Orthorhombic HfV2N from first principles

HfV2N was built from HfTi2N (Cmmm; itself a constructed crystal) by replacing Ti by V.

Method
r2SCAN: meta-GGA DFT (VASP), gave the structure
PBEsol: plane-wave DFT (VASP), relaxed for itself
PBEsol+SOC: plane-wave DFT (VASP), at the r2SCAN geometry
RPA@r2SCAN: random-phase approximation (VASP), at the r2SCAN geometry

Computing times, on virtual CPUs of a shared Intel Xeon server
Method | k-points | One run
r2SCAN (VASP) | 9×9×12 | not given
r2SCAN (GPAW) | 9×9×12 | 2.1 min on 8 CPUs
PBEsol (VASP) | 9×9×12 | not given
PBEsol+SOC (VASP) | 9×9×12 | not given
r2SCAN+rVV10 (VASP) | 9×9×12 | not given
mBEEF (VASP) | 9×9×12 | not given
RPA@r2SCAN (VASP) | n/a | not given
PBEsol+DMFT (w2dynamics) | 16×12×12 | not given
One run is the wall time to compute the 4-atom cell from scratch, at fixed geometry with those k-points, plus any analysis of its bands, orbitals and charges, which differs between methods. The RPA's time for a cell covers about twenty starts of its program, on the primitive cell and several k-meshes, which count as one run. DMFT's k-points and times are for primitive cells, which can have fewer atoms, and one run covers its bands and all the iterations of its loop.

The RPA's numerical error is about 5 meV per atom in a crystal with a clear gap and 15 in one without, or at times three times that, so it doesn't resolve smaller differences. The Fermi velocity is from interpolated bands, which at times puts it 10 to 20% too low. The density of states is a broadened average over interpolated bands, and can be 20% or more from the value at the Fermi level itself.

Structure
Orthorhombic, Cmmm (No. 65), with a = 4.497 Å, b = 7.975 Å, c = 2.922 Å
N 2b (0, 1/2, 0)
V 4j (0, 0.328, 1/2)
Hf 2a (0, 0, 0)

Properties
Property | Method and value
Formation energy (eV/atom) | r2SCAN gives −0.887, PBEsol gives −0.877, RPA@r2SCAN gives −0.768
Volume per atom (Å³) | r2SCAN gives 13.10, PBEsol gives 12.83
Density of states at E_F (states/eV per atom) | r2SCAN gives 0.94, PBEsol gives 1.03, PBEsol+SOC gives 1.04
Highest phonon at Γ (cm⁻¹) | PBEsol gives 647
Mean Fermi velocity (10⁵ m/s) | r2SCAN gives 2.1, PBEsol gives 2.1

It has no band gap in r2SCAN, and the states at the Fermi level are mainly V d. Dynamical mean-field theory (PBEsol+DMFT in w2dynamics; U = 5.8 eV and J = 0.64 eV on V d; a static U of 6 eV on N p) describes the paramagnet at 600 K. Such results depend on U and J, and some true Mott insulators stay metals. The paramagnet is a Fermi liquid. It has a mass enhancement of 1.3 and no large unscreened d moment.

Stability
At 0 K, PBEsol finds it unstable against strain.